Relaxed surfaces of CdS (C2/m)

Miller indices refer to the conventional cell with roughly a = 21.5 Å, b = 4.2 Å, c = 26.0 Å, beta = 113.0°. A slab's termination, or an adsorbate's site, needn't be the most stable one. Unless it was free, the lattice is the bulk crystal's, which may come from another functional.

A (312) slab (80 Cd and 80 S atoms), relaxed in r2SCAN+rVV10 with the first 60 atoms held:
160
Lattice="12.481 0 0 4.3009 26.9924 0 0 0 27.315" pbc="T T F"
S 2.965 1.177 11.582
S 13.193 8.86 11.654
S 10.947 16.572 11.715
S 6.631 16.128 11.841
S 11.246 0.484 11.916
S 7.172 0.632 11.897
S 8.99 8.353 11.889
S 10.369 20.808 11.913
S 4.9 8.246 11.991
S 9.286 24.598 12.004
S 2.694 5.229 12.081
S 2.609 15.869 12.068
S 11.085 5.122 12.184
S 12.903 12.843 12.176
S 8.829 12.991 12.157
S 14.008 19.66 12.16
S 5.264 24.34 12.231
S 6.882 4.615 12.419
S 13.429 23.896 12.358
S 4.629 12.298 12.49
Cd 12.647 21.593 13.03
Cd 8.881 5.972 13.052
Cd 6.593 13.746 13.053
Cd 15.51 25.106 13.122
Cd 11.472 25.352 13.076
Cd 4.879 5.949 13.171
Cd 2.611 13.601 13.248
Cd 13.163 5.079 13.598
Cd 10.846 12.747 13.634
Cd 7.369 24.34 13.64
Cd 7.058 2.412 13.681
Cd 4.741 10.081 13.717
Cd 14.836 17.811 13.675
Cd 2.812 1.558 14.067
Cd 13.025 9.211 14.144
Cd 10.733 16.8 14.239
Cd 6.695 17.046 14.193
Cd 11.311 1.413 14.262
Cd 9.023 9.188 14.263
Cd 9.558 20.559 14.285
S 0.794 2.861 14.825
S 11.022 10.544 14.896
S 8.776 18.256 14.957
S 5.001 2.316 15.139
S 6.819 10.038 15.131
S 4.46 17.812 15.084
S 9.075 2.168 15.158
S 2.729 9.931 15.234
S 8.198 22.492 15.155
S 7.115 26.282 15.247
S 13.004 6.913 15.324
S 12.92 17.554 15.311
S 8.914 6.806 15.426
S 10.732 14.528 15.418
S 6.658 14.675 15.399
S 11.837 21.344 15.402
S 15.574 26.024 15.474
S 11.258 25.58 15.6
S 4.711 6.3 15.661
S 2.458 13.983 15.733
Cd 11.03 24.973 8.274
S 9.218 26.557 8.251
Cd 4.58 5.614 8.426
S 11.141 7.016 8.442
S 2.706 7.143 8.354
S 8.865 14.823 8.435
Cd 2.477 13.292 8.504
S 13.019 14.799 8.497
Cd 13.955 17.151 8.453
Cd 15.763 24.837 8.492
Cd 7.418 24.875 8.515
S 5.272 26.19 8.475
Cd 13.217 5.628 8.572
S 12.587 19.182 8.604
S 11.345 22.601 8.647
S 13.48 25.805 8.611
Cd 9.339 5.434 8.698
Cd 7.098 13.176 8.741
Cd 10.841 13.399 8.67
S 4.8 3.202 8.788
S 7 6.386 8.783
S 2.586 10.876 8.85
S 3.788 17.997 8.777
S 4.792 14.11 8.947
S 0.673 3.215 8.992
S 10.927 11.006 9.049
S 7.366 22.466 8.992
S 15.591 22.355 9.149
S 9.105 2.98 9.242
S 6.883 10.698 9.278
Cd 14.834 19.883 9.717
Cd 13.328 23.344 9.905
Cd 6.834 3.819 10.028
Cd 4.625 11.551 10.101
Cd 5.304 22.826 10.246
Cd 2.806 3.356 10.317
Cd 9.156 0.563 10.361
Cd 6.836 8.273 10.375
Cd 13.074 11.033 10.36
Cd 4.526 16.245 10.373
Cd 9.481 22.587 10.38
Cd 11.285 3.142 10.599
Cd 9.03 10.927 10.67
Cd 2.715 7.546 10.832
Cd 9.276 26.882 10.754
Cd 11.256 7.451 10.901
Cd 8.869 15.392 10.895
Cd 11.731 18.914 10.914
Cd 5.354 26.672 10.941
Cd 12.892 15.138 11.08
Cd 5.012 0.021 16.235
Cd 6.648 7.709 16.414
Cd 4.37 15.48 16.374
Cd 10.474 23.238 16.401
Cd 13.336 26.76 16.42
Cd 2.708 7.614 16.483
Cd 8.874 4.233 16.645
Cd 12.929 15.27 16.561
Cd 6.619 12.018 16.716
Cd 11.068 6.886 16.94
Cd 12.724 19.565 16.935
Cd 5.198 25.907 16.942
Cd 4.83 4.126 16.955
Cd 2.617 11.804 16.998
Cd 8.748 14.597 16.954
Cd 4.42 19.326 17.069
Cd 0.798 3.609 17.214
Cd 11.07 11.341 17.287
Cd 8.877 18.808 17.41
Cd 7.371 22.269 17.598
S 11.021 4.461 18.036
S 8.799 12.179 18.073
S 6.614 19.797 18.166
S 6.977 4.153 18.266
S 4.75 11.945 18.323
S 14.839 19.686 18.323
S 0.631 1.05 18.368
S 2.837 4.284 18.465
S 10.904 8.773 18.532
S 13.104 11.957 18.527
S 5.936 24.155 18.538
Cd 7.063 1.761 18.645
Cd 10.806 1.983 18.574
Cd 8.565 9.725 18.617
Cd 4.687 9.531 18.743
S 8.725 16.347 18.704
S 10.86 19.551 18.668
S 9.618 22.97 18.711
S 4.885 0.361 18.818
Cd 2.947 1.867 18.811
S 4.452 15.961 18.84
Cd 6.442 17.315 18.823
Cd 14.787 17.277 18.8
S 9.039 0.337 18.88
S 6.763 8.143 18.873
Cd 13.325 9.545 18.889
Cd 8.25 25.001 18.862
S 2.718 8.016 18.961
Cd 11.175 17.178 19.041
S 12.987 15.595 19.064

A (31-1) slab (60 Cd and 60 S atoms), relaxed in r2SCAN+rVV10:
120
Lattice="12.481 0 0 -1.6671 23.9991 0 0 0 25.56" pbc="T T F"
S -0.07 11.633 6.918
S 0.733 4.86 7.769
S 9.076 5.469 7.821
S 4.95 5.723 7.796
Cd 0.552 9.731 8.159
Cd 5.03 8.097 8.338
Cd 9.039 7.822 8.441
S -0.773 22.036 8.427
S 3.445 22.687 8.387
S 7.57 22.761 8.514
Cd -0.733 13.012 8.726
Cd 5.384 1.038 8.902
Cd 0.917 2.747 8.909
Cd 2.676 5.875 8.932
S 2.674 8.618 8.928
Cd 9.168 1.138 9.083
Cd 6.972 5.007 9.082
Cd 11.253 5.561 9.137
S 7.118 9.249 9.082
S -0.608 15.401 9.102
S 3.677 15.769 9.108
S 7.805 16.058 9.069
S 11.344 8.215 9.285
S 3.035 1.686 9.6
Cd 3.875 18.14 9.583
Cd -0.497 19.924 9.562
Cd 1.22 22.984 9.566
S 7.197 2.477 9.701
Cd 7.658 18.412 9.678
Cd 5.482 22.178 9.757
Cd 9.759 22.78 9.786
S 11.517 1.463 9.895
Cd 8.006 11.397 9.911
Cd 1.455 15.989 10.303
S 1.523 18.737 10.294
S 5.651 19.659 10.343
Cd 5.792 15.318 10.364
Cd 9.94 16.131 10.44
S 9.989 18.775 10.527
S 10.316 11.866 10.703
S 6.638 13.023 11.163
S 6.858 5.817 11.517
S 2.717 5.852 11.499
Cd 2.76 8.489 11.453
Cd 10.977 9.486 11.45
S 11.124 5.058 11.643
Cd 6.843 8.356 11.583
Cd 3.046 1.48 12.123
S 1.194 22.854 12.14
S 5.34 23.135 12.141
Cd 7.063 1.737 12.179
Cd 11.309 2.575 12.176
S 9.625 22.294 12.304
Cd 8.983 13.163 12.481
S 4.828 9.409 12.62
Cd 4.758 5.085 12.731
Cd 9.081 5.966 12.746
Cd 0.542 6.29 12.745
S 0.613 8.943 12.697
S 9.047 8.56 12.807
S 5.564 16.341 12.753
Cd 1.588 18.611 12.815
Cd 5.53 18.936 12.814
Cd 9.853 19.816 12.829
S 9.783 15.493 12.94
S 1.517 15.958 12.863
Cd 5.628 11.738 13.079
S 4.986 2.607 13.256
S 9.271 1.766 13.419
S 0.936 2.047 13.42
Cd 3.302 22.326 13.384
Cd 7.548 23.164 13.381
Cd -0.917 23.421 13.437
S 3.487 19.843 13.917
Cd 7.768 16.545 13.977
S 7.753 19.085 14.043
Cd 3.634 15.415 14.11
Cd -0.63 16.412 14.107
S -0.587 19.05 14.061
S 7.973 11.878 14.397
S 4.295 13.035 14.857
S 4.622 6.126 15.033
Cd 4.671 8.77 15.12
S 8.959 5.242 15.217
Cd 8.818 9.583 15.196
S 0.607 6.165 15.266
Cd 0.675 8.913 15.257
Cd 6.605 13.505 15.649
S 3.094 23.439 15.665
Cd 4.852 2.122 15.774
Cd 9.129 2.724 15.803
Cd 6.953 6.489 15.882
S 7.414 22.425 15.859
Cd 0.91 1.917 15.994
Cd 2.627 4.977 15.998
Cd 10.736 6.761 15.977
S -0.905 23.215 15.96
S 3.267 16.686 16.275
Cd 3.358 19.34 16.423
S 6.806 8.843 16.491
S 10.934 9.132 16.452
S 2.738 9.5 16.458
S 7.493 15.652 16.478
Cd 7.639 19.894 16.478
Cd 5.443 23.763 16.477
S -0.544 16.283 16.632
Cd -0.546 19.026 16.628
Cd 1.213 22.155 16.651
Cd 9.227 23.863 16.658
Cd 2.862 11.889 16.834
S 7.041 2.14 17.046
S 2.902 2.866 17.133
Cd 5.572 17.08 17.119
S 11.166 2.215 17.173
Cd 9.581 16.805 17.222
Cd 1.578 15.17 17.402
S 5.535 19.432 17.739
S 9.661 19.178 17.764
S 1.397 20.041 17.791
S 2.2 13.268 18.642

A (51-2) slab (80 Cd and 80 S atoms), relaxed in r2SCAN+rVV10 with the first 59 atoms held:
160
Lattice="15.1008 0 0 -1.976 23.9756 0 0 0 26.6594" pbc="T T F"
Cd 2.836 4.971 11.156
Cd 9.124 9.453 11.209
S 3.34 16.25 11.169
S 2.981 2.443 11.409
S 9.209 5.114 11.48
Cd 3.565 11.628 11.592
Cd 0.98 22.17 11.568
Cd 9.302 2.587 11.681
Cd 6.717 13.129 11.657
S 1.073 19.643 11.769
S 7.301 22.314 11.84
Cd 1.158 15.304 12.04
S 6.942 8.507 12.08
Cd 7.446 19.786 12.093
Cd 6.943 5.953 12.191
S 7.363 15.507 12.195
Cd 13.309 8.586 12.401
S 7.041 1.788 12.468
S 13.278 5.927 12.485
Cd 5.047 23.183 12.562
Cd 13.439 1.592 12.831
S 1.843 12.997 12.819
S 5.148 19.06 12.84
Cd 5.147 16.502 12.949
S 11.373 22.916 12.856
Cd 10.832 6.208 13.042
S 10.864 8.879 12.958
Cd 11.56 18.679 13.224
Cd 2.144 8.385 13.317
S 11.528 16.008 13.309
S 11.019 1.971 13.41
S 2.143 5.828 13.426
S 5.449 11.89 13.447
Cd 8.953 23.296 13.435
Cd 2.244 1.705 13.704
S 9.114 18.96 13.781
S 0.251 23.099 13.798
Cd 9.083 16.301 13.866
S -0.072 9.38 14.071
Cd 0.348 18.935 14.075
Cd -0.155 5.101 14.173
Cd 6.134 9.583 14.226
S 0.349 16.38 14.186
S -0.01 2.573 14.427
S 6.219 5.245 14.497
Cd 0.575 11.758 14.609
Cd 13.09 22.3 14.585
Cd 6.311 2.717 14.699
Cd 3.726 13.259 14.674
S 13.183 19.773 14.786
S 4.31 22.444 14.857
S 3.951 8.637 15.097
Cd 13.268 15.434 15.058
Cd 4.455 19.916 15.11
Cd 3.952 6.083 15.209
S 4.373 15.638 15.213
Cd 10.319 8.716 15.418
S 4.05 1.918 15.485
S 10.288 6.057 15.502
S 2.485 15.631 7.176
S 8.291 5.493 7.348
Cd 2.262 18.09 7.583
S -0.17 18.42 7.646
S 6.389 22.722 7.65
Cd 7.823 7.846 7.861
S 5.787 9.168 7.948
S 12.268 12.026 7.893
S 6.397 15.944 8.022
Cd 7.867 1.119 8.167
Cd 0.262 15.91 8.204
S 5.706 2.21 8.262
S 12.301 5.025 8.29
Cd 6.031 18.281 8.499
Cd 6.459 4.531 8.6
S 3.94 19.55 8.715
S 10.39 22.186 8.663
Cd 12.03 9.848 8.756
Cd 6.613 11.183 9.013
Cd 4.198 15.167 8.963
S 10.358 15.503 9.031
Cd 4.52 21.995 8.971
S 9.987 8.396 9.077
Cd 10.473 13.046 9.074
Cd 12.155 2.801 9.191
Cd 10.106 5.793 9.154
S 1.252 5.677 9.346
S 9.994 1.587 9.472
Cd 8.184 22.935 9.496
Cd 10.304 19.94 9.564
S -0.64 22.7 9.705
Cd 1.192 8.076 9.83
S 4.885 12.834 9.815
S 13.856 8.574 9.936
Cd 8.14 16.175 9.85
S 8.085 18.841 9.852
Cd 13.901 5.861 10.003
Cd 1.365 1.111 10.15
Cd -0.523 18.555 10.101
Cd 5.174 8.239 10.231
S 14.02 1.698 10.367
S 5.158 5.679 10.393
S 8.585 11.857 10.395
Cd 12.025 22.939 10.378
S -0.695 15.824 10.456
Cd 5.262 1.636 10.653
Cd 11.9 16.179 10.797
S 12.134 18.844 10.78
S 3.239 22.993 10.795
S 2.983 9.237 11.062
Cd 3.316 18.794 11.103
Cd 2.082 23.331 15.529
Cd 10.598 1.739 15.916
S 7.879 8.973 15.886
S 13.816 13.038 15.881
S 2.162 19.143 15.859
S 8.351 23.097 15.875
Cd 2.135 16.567 16.011
Cd 7.84 6.206 16.189
S 8.117 2.186 16.341
S 8.547 16.321 16.336
Cd 8.51 19.045 16.269
S 14.259 6.04 16.402
Cd 14.186 8.7 16.398
S 2.426 12.022 16.451
Cd 6.117 16.845 16.463
Cd 5.915 23.421 16.58
Cd 12.066 4.899 16.709
Cd 14.332 2.052 16.81
S 12.36 23.331 16.766
S 6.054 19.245 16.923
S 11.948 9.397 17.137
Cd 12.289 19.093 17.115
Cd 10.236 22.082 17.096
Cd 11.923 11.845 17.217
S 12.374 16.497 17.168
Cd 3.081 9.652 17.319
Cd 0.707 13.66 17.267
S 3.259 5.283 17.52
Cd 10.325 15.037 17.549
S 12.07 2.668 17.659
Cd 0.832 20.09 17.67
Cd 3.292 2.723 17.81
Cd 1.203 6.581 17.767
S 1.402 22.543 17.898
S 10.104 19.855 17.999
Cd 6.963 8.788 18.143
Cd -0.695 23.809 18.137
S 0.845 8.93 18.217
S 1.498 15.707 18.315
Cd -0.591 16.951 18.414
S 10.254 12.91 18.544
Cd 7.124 2.051 18.575
S 0.99 2.19 18.625
S 7.392 6.246 18.637
Cd 4.949 6.628 18.703
S -1.016 19.329 18.982
S 5.602 23.479 19.041
S 4.747 9.095 19.144
Cd 3.177 23.771 19.141
S 4.925 2.24 19.657

A (11-4) slab (60 Cd and 60 S atoms), relaxed in r2SCAN+rVV10 with the first 46 atoms held:
120
Lattice="10.9384 0 0 2.2264 28.1167 0 0 0 25.4495" pbc="T T F"
Cd 7.497 20.402 10.742
Cd 5.963 0.359 10.78
Cd 6.61 8.53 10.867
Cd 5.729 17.403 11.031
Cd 6.376 25.574 11.118
Cd 4.842 5.532 11.156
S 8.244 0.9 11.642
S 8.984 8.898 11.645
S 9.565 4.704 11.745
S 9.738 21.043 11.657
S 11.08 24.906 11.8
S 9.975 13.055 11.888
S 10.391 16.975 11.851
Cd 1.124 4.596 12.26
Cd 2.636 24.764 12.293
Cd 1.637 12.94 12.421
Cd 1.947 16.865 12.364
S 5.772 19.665 12.431
Cd 1.903 0.535 12.487
Cd 2.484 8.605 12.497
Cd 3.47 20.669 12.513
S 6.501 27.818 12.526
S 4.885 7.803 12.562
Cd 8.044 3.082 12.937
S 6.628 15.947 12.887
S 7.239 24.048 12.923
S 5.741 4.085 13.019
Cd 9.876 10.81 13.028
Cd 9.03 15.145 12.953
Cd 9.61 23.215 12.962
Cd 9.566 6.885 13.086
Cd 10.389 19.154 13.19
Cd 11.104 27.103 13.157
S 1.122 6.775 13.598
S 1.538 10.696 13.562
S 2.659 26.961 13.649
S 1.949 19.046 13.705
S 1.775 2.707 13.793
S 2.53 14.852 13.804
S 3.269 22.851 13.807
Cd 6.671 18.219 14.294
Cd 7.364 26.293 14.332
Cd 5.784 6.347 14.419
Cd 4.904 15.22 14.583
Cd 4.016 3.348 14.708
Cd 5.55 23.391 14.669
S 8.923 3.329 8
S 10.352 7.118 8.043
S 9.936 11.174 8.029
S 10.471 23.415 8.001
S 11.755 27.269 8.071
S 10.586 15.294 8.173
S 11.055 19.147 8.183
Cd 7.679 10.935 8.534
Cd 8.118 23.731 8.647
S 5.177 1.744 8.796
Cd 6.606 3.71 8.751
S 6.611 21.848 8.796
S 5.62 9.936 8.987
Cd 1.514 6.593 9.092
Cd 1.837 15.464 9.115
Cd 2.883 26.844 9.219
Cd 9.377 1.332 9.349
S 7.306 18.225 9.331
Cd 10.794 21.38 9.312
S 7.977 26.186 9.299
Cd 9.062 5.456 9.371
S 6.512 6.192 9.383
Cd 10.553 13.149 9.427
Cd 9.627 17.396 9.365
Cd 2.187 19.047 9.406
Cd 10.54 25.545 9.394
Cd 10.44 9.17 9.51
Cd 2.987 2.321 9.551
Cd 3.472 10.943 9.61
Cd 4.47 22.553 9.561
S 2.02 8.952 10.026
S 2.322 13.043 9.973
S 1.019 1.065 10.182
S 2.644 4.761 10.221
S 3.346 17.019 10.237
S 4.101 24.978 10.235
S 2.478 21.362 10.294
S 9.035 2.388 15.156
S 8.167 6.732 15.212
S 8.87 18.989 15.229
S 9.639 26.889 15.214
S 10.494 22.686 15.267
S 9.494 14.798 15.424
S 9.191 10.708 15.476
Cd 8.041 12.807 15.84
Cd 7.043 1.197 15.888
Cd 12.012 14.58 15.939
Cd 8.527 21.429 15.899
Cd 9.326 4.703 16.044
Cd 0.96 10.601 16.023
Cd 0.72 2.37 16.137
S 4.207 5.525 16.118
Cd 1.886 6.354 16.084
S 5.002 17.558 16.066
Cd 2.452 18.294 16.078
Cd 2.137 22.419 16.1
Cd 3.2 26.321 16.056
Cd 10.857 25.022 16.23
S 5.762 25.681 16.151
Cd 9.677 8.286 16.335
Cd 9.999 17.157 16.358
S 5.894 13.814 16.463
S 4.903 1.902 16.653
Cd 4.907 20.041 16.699
S 6.336 22.006 16.654
Cd 3.395 0.019 16.802
Cd 3.834 12.815 16.915
S 0.459 4.603 17.266
S 0.927 8.456 17.277
S 1.043 0.335 17.448
S 1.578 12.576 17.42
S 12.099 16.632 17.407
S 2.59 20.421 17.449
S 1.984 24.598 17.379

A (11-5) slab (80 Cd and 80 S atoms), relaxed in r2SCAN+rVV10 with the first 82 atoms held:
160
Lattice="10.9384 0 0 3.0521 30.5074 0 0 0 29.7073" pbc="T T F"
Cd 3.712 6.634 11.534
Cd 9.913 18.603 11.501
Cd 0.528 0.958 11.772
S 1.929 14.7 11.927
S 6.658 27.121 11.881
Cd 10.686 5.018 12.018
S 8.316 5.851 12.077
S 7.577 9.641 12.121
Cd 5.206 10.474 12.18
S 3.025 0.791 12.27
S 12.287 18.878 12.317
Cd 4.427 14.534 12.426
Cd 1.242 8.858 12.664
Cd 9.032 27.397 12.697
S 4.346 4.558 12.815
Cd 10.8 30.408 12.759
Cd 11.346 12.95 12.923
S 2.34 22.978 13.042
S 3.736 8.659 13.137
S 9.044 13.937 13.121
S 8.188 17.684 13.1
Cd 5.787 18.487 13.129
Cd 1.931 16.71 13.513
S 2.756 26.876 13.462
Cd 4.94 22.801 13.558
S 9.989 0.431 13.742
Cd 6.627 4.994 13.734
Cd 8.44 7.916 13.737
S 5.078 12.479 13.729
Cd 2.241 20.616 13.913
S 4.425 16.541 14.009
Cd 5.25 26.707 13.958
S 11.331 4.251 14.335
Cd 12.333 24.93 14.343
S 4.841 20.44 14.43
S 9.931 25.734 14.371
S 9.075 29.48 14.351
Cd 6.773 30.467 14.549
S 10.721 8.352 14.656
Cd 7.319 13.009 14.712
Cd 2.886 4.052 14.807
Cd 9.087 16.021 14.774
Cd 13.692 28.884 15.045
S 12.042 12.118 15.201
S 5.833 24.539 15.154
Cd 9.861 2.436 15.292
S 7.49 3.269 15.35
S 6.751 7.059 15.395
Cd 4.381 7.892 15.453
S 5.252 28.717 15.544
S 11.461 16.296 15.59
Cd 3.601 11.952 15.7
Cd 11.355 6.276 15.938
Cd 8.206 24.815 15.97
Cd 9.974 27.826 16.032
S 3.52 1.976 16.088
Cd 10.521 10.368 16.196
S 12.453 20.396 16.315
S 2.91 6.077 16.41
S 8.219 11.355 16.394
S 7.362 15.102 16.374
Cd 4.961 15.906 16.402
S 12.868 24.294 16.736
Cd 12.043 14.128 16.787
Cd 4.114 20.219 16.832
Cd 5.801 2.412 17.008
Cd 7.615 5.334 17.011
S 4.252 9.897 17.002
S 12.215 28.356 17.016
Cd 12.353 18.034 17.186
Cd 4.424 24.125 17.232
S 3.599 13.959 17.283
S 10.506 1.669 17.608
Cd 11.507 22.348 17.616
S 9.105 23.152 17.645
S 8.249 26.898 17.624
S 4.015 17.858 17.703
Cd 5.947 27.885 17.822
S 9.896 5.77 17.93
Cd 6.493 10.427 17.986
Cd 8.261 13.439 18.048
Cd 2.061 1.47 18.081
S 1.946 9.451 7.745
S 12.26 13.703 8.059
S 2.768 17.51 8.53
S 8.394 12.229 8.553
S 8.961 8.448 8.668
Cd 9.936 14.072 8.796
Cd 4.013 8.84 8.864
S 2.308 21.56 9
Cd 11.323 8.096 9.071
Cd 1.788 11.561 9.187
S 5.176 6.829 9.529
Cd 6.225 12.645 9.464
Cd 4.858 16.875 9.535
Cd 10.991 21.25 9.465
Cd 12.426 15.68 9.628
S 2.995 25.653 9.622
S 9.895 16.482 9.723
S 8.93 20.202 9.782
S 4.339 11.202 9.931
S 3.422 29.54 10.096
Cd 9.165 10.464 10.226
Cd 2.805 19.382 10.225
Cd 7.375 7.623 10.382
S 10.937 3.07 10.458
S 6.016 14.97 10.491
Cd 6.797 21.135 10.537
Cd 2.902 23.372 10.618
Cd 5.186 25.642 10.592
S 5.326 19.126 10.725
S 6.846 1.481 10.896
Cd 8.584 3.093 10.871
Cd 12.98 27.602 11.046
Cd 5.58 29.14 11.037
S 1.213 6.838 11.081
S 5.631 23.167 11.137
S 10.639 28.411 11.121
S 11.424 10.922 11.346
Cd 8.284 15.643 11.437
Cd 4.832 2.397 11.785
Cd 8.706 0.014 18.007
S 11.511 9.404 18.317
Cd 12.775 26.251 18.389
S 5.048 21.951 18.464
S 5.954 4.539 18.709
Cd 3.388 5.21 18.747
S 4.376 26.144 18.8
Cd 11.001 3.849 18.902
Cd 9.525 8.123 18.881
S 10.647 13.725 18.882
S 6.768 1.075 18.978
Cd 7.901 30.253 19.18
Cd 3.196 9.313 19.286
Cd 7.46 22.344 19.408
Cd 9.132 25.227 19.371
S 5.619 29.829 19.401
Cd 11.795 11.614 19.473
S 6.68 12.413 19.641
S 11.674 17.642 19.599
Cd 5.843 6.898 19.668
S 7.393 8.743 19.736
Cd 4.366 13.276 19.698
S 2.2 3.297 19.837
S 11.952 21.791 20.046
Cd 3.417 17.519 20.139
Cd 12.175 15.14 20.166
Cd 10.571 19.711 20.197
S 11.249 26.143 20.341
S 3.503 7.139 20.38
Cd 3.522 21.531 20.535
S 2.931 11.387 20.672
Cd 5.203 24.797 20.741
S 8.385 20.504 20.929
S 7.549 24.278 21.049
S 3.422 15.227 21.129
Cd 12.407 24.168 21.086
Cd 6.282 19.547 21.198
S 4.024 19.349 21.735
S 3.583 23.543 22.106
